Relaxed surfaces of TiMn2O6 (P42/mnm)

Miller indices refer to the conventional cell with roughly a = 4.5 Å, c = 8.7 Å. A slab's termination, or an adsorbate's site, needn't be the most stable one. Unless it was free, the lattice is the bulk crystal's, which may come from another functional.

A (110) slab with H added as an adsorbate (1 H, 12 Mn, 36 O and 6 Ti atoms, net moment 1 μB), relaxed in r2SCAN+U with the first 18 atoms held:
55
Lattice="6.3134 0 0 0 8.7238 0 0 0 23.5148" pbc="T T F"
O 0.003 0.036 6.101
O 6.308 2.821 6.111
O 6.306 5.857 6.133
Ti 0 4.328 7.128
O 1.914 7.301 7.145
O 1.94 1.462 7.201
O 4.367 1.464 7.204
O 1.992 4.311 7.164
O 4.318 4.309 7.174
O 4.396 7.305 7.158
Mn 6.312 1.481 7.321
Mn 3.155 5.804 7.259
Mn 6.309 7.212 7.338
Mn 3.155 2.914 7.421
Ti 3.151 8.707 7.504
O 6.312 8.712 8.548
O 0 2.877 8.59
O 6.31 5.83 8.596
O 3.153 2.883 9.216
O 3.15 5.872 9.324
O 3.153 8.699 9.319
Ti 6.309 0 10.49
O 1.259 1.481 10.497
Mn 3.153 1.497 10.516
O 5.047 1.481 10.502
Mn 0 2.916 10.499
O 1.203 4.361 10.499
Ti 3.155 4.365 10.497
O 5.104 4.362 10.504
Mn 6.309 5.813 10.526
O 1.261 7.25 10.529
Mn 3.15 7.235 10.514
O 5.045 7.25 10.534
O 3.148 0.035 11.711
O 3.153 2.873 11.685
O 3.142 5.841 11.788
O 0.011 2.892 12.42
O 0.004 5.828 12.433
O 0.009 8.721 12.484
Ti 3.161 0.041 13.536
Mn 3.165 5.828 13.584
Ti 6.312 4.259 13.748
Mn 0 7.308 13.708
Mn 0.006 1.413 13.777
Mn 3.156 2.933 13.761
O 4.341 4.424 13.841
O 4.375 7.259 13.798
O 1.934 1.441 13.873
O 4.381 1.44 13.863
O 1.981 4.434 13.899
O 1.946 7.249 13.863
O 0.002 2.868 14.902
O 6.313 8.697 14.882
O 6.263 5.898 15.017
H 0.663 6.019 15.652

A (110) slab with H added as an adsorbate (1 H, 12 Mn, 36 O and 6 Ti atoms, net moment 1 μB), relaxed in r2SCAN+U with the first 18 atoms held:
55
Lattice="6.3134 0 0 0 8.7238 0 0 0 23.5148" pbc="T T F"
O 0.003 0.036 6.101
O 6.308 2.821 6.111
O 6.306 5.857 6.133
Ti 0 4.328 7.128
O 1.914 7.301 7.145
O 1.94 1.462 7.201
O 4.367 1.464 7.204
O 1.992 4.311 7.164
O 4.318 4.309 7.174
O 4.396 7.305 7.158
Mn 6.312 1.481 7.321
Mn 3.155 5.804 7.259
Mn 6.309 7.212 7.338
Mn 3.155 2.914 7.421
Ti 3.151 8.707 7.504
O 6.312 8.712 8.548
O 0 2.877 8.59
O 6.31 5.83 8.596
O 3.123 2.898 9.216
O 3.112 5.849 9.296
O 3.121 8.711 9.307
O 1.233 1.48 10.525
Mn 3.134 1.515 10.48
O 5.022 1.475 10.474
Mn 6.28 2.912 10.504
O 5.085 4.363 10.496
Mn 6.281 5.814 10.501
O 1.234 7.243 10.544
Mn 3.13 7.198 10.488
O 5.025 7.246 10.486
Ti 6.287 8.719 10.474
O 1.168 4.361 10.552
Ti 3.127 4.422 10.575
O 3.147 0.024 11.701
O 3.145 2.858 11.69
O 3.17 5.873 11.755
O 6.198 2.886 12.442
O 6.231 5.862 12.454
O 6.229 8.71 12.49
Ti 2.996 0.078 13.474
Mn 6.201 1.495 13.681
Mn 0.036 7.237 13.699
O 1.81 1.426 13.826
Mn 3.088 2.905 13.757
O 1.879 4.32 13.84
Mn 3.048 5.743 13.782
O 1.888 7.287 13.843
O 4.305 1.385 13.902
Ti 6.224 4.35 13.912
O 4.248 4.352 13.994
O 4.32 7.294 14.13
O 6.231 2.827 14.91
O 6.29 5.898 14.926
O 6.256 8.684 14.937
H 4.493 7.273 15.087

A (110) slab with H added as an adsorbate (1 H, 12 Mn, 36 O and 6 Ti atoms, net moment 1 μB), relaxed in r2SCAN+U with the first 18 atoms held:
55
Lattice="6.3134 0 0 0 8.7238 0 0 0 23.5148" pbc="T T F"
O 0.003 0.036 6.101
O 6.308 2.821 6.111
O 6.306 5.857 6.133
Ti 0 4.328 7.128
O 1.914 7.301 7.145
O 1.94 1.462 7.201
O 4.367 1.464 7.204
O 1.992 4.311 7.164
O 4.318 4.309 7.174
O 4.396 7.305 7.158
Mn 6.312 1.481 7.321
Mn 3.155 5.804 7.259
Mn 6.309 7.212 7.338
Mn 3.155 2.914 7.421
Ti 3.151 8.707 7.504
O 6.312 8.712 8.548
O 0 2.877 8.59
O 6.31 5.83 8.596
O 3.148 2.893 9.215
O 3.143 5.852 9.294
O 3.147 8.714 9.306
O 1.251 1.48 10.512
Mn 3.155 1.512 10.497
O 5.05 1.48 10.496
Mn 6.307 2.914 10.477
O 1.187 4.361 10.528
O 5.113 4.362 10.514
Mn 6.306 5.815 10.509
O 1.254 7.247 10.528
Mn 3.151 7.203 10.495
O 5.05 7.247 10.512
Ti 6.309 8.717 10.461
Ti 3.15 4.423 10.572
O 3.163 0.025 11.698
O 3.16 2.866 11.699
O 3.161 5.863 11.742
O 6.285 2.887 12.453
O 6.291 5.862 12.478
O 6.285 8.716 12.505
Ti 3.15 0.005 13.5
Mn 6.301 1.476 13.719
Mn 6.305 7.289 13.694
Mn 3.147 2.92 13.785
Ti 6.303 4.253 13.816
Mn 3.136 5.816 13.789
O 1.9 1.415 13.87
O 4.387 1.423 13.897
O 1.942 4.371 13.901
O 1.904 7.311 13.856
O 4.382 7.3 13.935
O 4.34 4.379 13.99
O -0.001 2.837 14.926
O 0.04 5.907 15.044
O 6.297 8.694 14.953
H 5.614 6.037 15.649

A (110) slab with H added as an adsorbate (1 H, 12 Mn, 36 O and 6 Ti atoms, net moment 1 μB), relaxed in r2SCAN+U with the first 18 atoms held:
55
Lattice="6.3134 0 0 0 8.7238 0 0 0 23.5148" pbc="T T F"
O 0.003 0.036 6.101
O 6.308 2.821 6.111
O 6.306 5.857 6.133
Ti 0 4.328 7.128
O 1.914 7.301 7.145
O 1.94 1.462 7.201
O 4.367 1.464 7.204
O 1.992 4.311 7.164
O 4.318 4.309 7.174
O 4.396 7.305 7.158
Mn 6.312 1.481 7.321
Mn 3.155 5.804 7.259
Mn 6.309 7.212 7.338
Mn 3.155 2.914 7.421
Ti 3.151 8.707 7.504
O 6.312 8.712 8.548
O 0 2.877 8.59
O 6.31 5.83 8.596
O 3.144 2.888 9.214
O 3.143 5.867 9.324
O 3.143 8.695 9.316
Ti 6.307 0.002 10.517
O 1.256 1.482 10.501
Mn 3.151 1.499 10.502
O 5.039 1.48 10.487
Mn 6.304 2.911 10.516
O 1.195 4.363 10.518
Ti 3.146 4.366 10.503
O 5.1 4.363 10.5
Mn 6.301 5.814 10.501
O 1.257 7.245 10.533
Mn 3.148 7.231 10.507
O 5.041 7.248 10.518
O 3.154 0.035 11.693
O 3.159 2.868 11.676
O 3.16 5.842 11.795
O 6.285 2.89 12.433
O 6.283 5.842 12.43
O 6.296 0.011 12.485
Ti 3.115 0.035 13.505
Mn 3.144 5.82 13.589
Mn 6.291 1.508 13.701
Mn 3.145 2.934 13.74
Mn 6.29 7.225 13.687
O 1.906 1.454 13.822
O 1.974 4.424 13.828
O 1.926 7.254 13.789
O 4.352 7.274 13.836
O 4.366 1.429 13.886
O 4.307 4.425 13.861
Ti 6.297 4.391 13.895
O 6.298 2.867 14.905
O 6.295 5.901 14.915
O 0.059 8.72 14.958
H 5.671 8.713 15.619

A (110) slab with H added as an adsorbate (1 H, 12 Mn, 36 O and 6 Ti atoms, net moment 1 μB), relaxed in r2SCAN+U with the first 18 atoms held:
55
Lattice="6.3134 0 0 0 8.7238 0 0 0 23.5148" pbc="T T F"
O 0.003 0.036 6.101
O 6.308 2.821 6.111
O 6.306 5.857 6.133
Ti 0 4.328 7.128
O 1.914 7.301 7.145
O 1.94 1.462 7.201
O 4.367 1.464 7.204
O 1.992 4.311 7.164
O 4.318 4.309 7.174
O 4.396 7.305 7.158
Mn 6.312 1.481 7.321
Mn 3.155 5.804 7.259
Mn 6.309 7.212 7.338
Mn 3.155 2.914 7.421
Ti 3.151 8.707 7.504
O 6.312 8.712 8.548
O 0 2.877 8.59
O 6.31 5.83 8.596
O 3.144 2.883 9.216
O 3.142 5.872 9.325
O 3.144 8.699 9.319
Ti 6.305 0 10.489
O 1.253 1.481 10.508
Mn 3.15 1.497 10.516
O 5.04 1.481 10.491
Mn 6.303 2.916 10.499
O 1.196 4.361 10.508
Ti 3.146 4.365 10.498
O 5.097 4.362 10.492
Mn 6.302 5.813 10.525
O 1.256 7.25 10.539
Mn 3.147 7.234 10.515
O 5.04 7.251 10.522
O 3.156 0.035 11.711
O 3.155 2.873 11.686
O 3.159 5.841 11.79
O 6.281 2.894 12.419
O 6.283 5.828 12.43
O 6.281 8.721 12.483
Ti 3.142 0.041 13.536
Mn 3.127 5.829 13.587
Ti 6.292 4.259 13.748
Mn 6.296 7.308 13.704
Mn 6.293 1.412 13.777
Mn 3.136 2.934 13.764
O 1.951 4.425 13.838
O 1.921 7.259 13.802
O 1.913 1.437 13.857
O 4.359 1.443 13.879
O 4.312 4.437 13.91
O 4.35 7.251 13.865
O 6.3 2.867 14.9
O 6.296 8.696 14.881
O 0.027 5.898 15.013
H 5.62 6.027 15.637

A (110) slab (12 Mn, 36 O and 6 Ti atoms), relaxed in r2SCAN+U with the first 18 atoms held:
54
Lattice="6.3134 0 0 0 8.7238 0 0 0 23.5148" pbc="T T F"
O 0.003 0.036 6.101
O 6.308 2.821 6.111
O 6.306 5.857 6.133
Ti 0 4.328 7.128
O 1.914 7.301 7.145
O 1.94 1.462 7.201
O 4.367 1.464 7.204
O 1.992 4.311 7.164
O 4.318 4.309 7.174
O 4.396 7.305 7.158
Mn 6.312 1.481 7.321
Mn 3.155 5.804 7.259
Mn 6.309 7.212 7.338
Mn 3.155 2.914 7.421
Ti 3.151 8.707 7.504
O 6.312 8.712 8.548
O 0 2.877 8.59
O 6.31 5.83 8.596
O 3.148 2.887 9.217
O 3.146 5.865 9.329
O 3.147 8.695 9.318
Ti 6.308 0.003 10.51
O 1.26 1.482 10.498
Mn 3.153 1.499 10.508
O 5.042 1.483 10.489
Mn 6.309 2.914 10.512
O 1.2 4.365 10.513
Ti 3.151 4.365 10.509
O 5.102 4.365 10.505
Mn 6.306 5.816 10.506
O 1.261 7.247 10.53
Mn 3.15 7.231 10.511
O 5.043 7.247 10.521
O 3.156 0.034 11.701
O 3.158 2.865 11.689
O 3.155 5.841 11.802
O 6.306 2.9 12.422
O 6.303 5.851 12.428
O 6.301 0.017 12.47
Ti 3.155 0.022 13.515
Mn 3.147 5.814 13.598
Mn 6.309 1.518 13.681
Mn 6.305 7.249 13.698
Mn 3.147 2.925 13.76
O 1.985 4.42 13.846
O 1.935 7.266 13.812
O 4.363 7.266 13.817
O 1.907 1.424 13.86
O 4.389 1.429 13.873
O 4.311 4.419 13.857
Ti 6.302 4.402 13.889
O 0.001 2.873 14.885
O 6.308 5.909 14.907
O 6.302 8.694 14.917
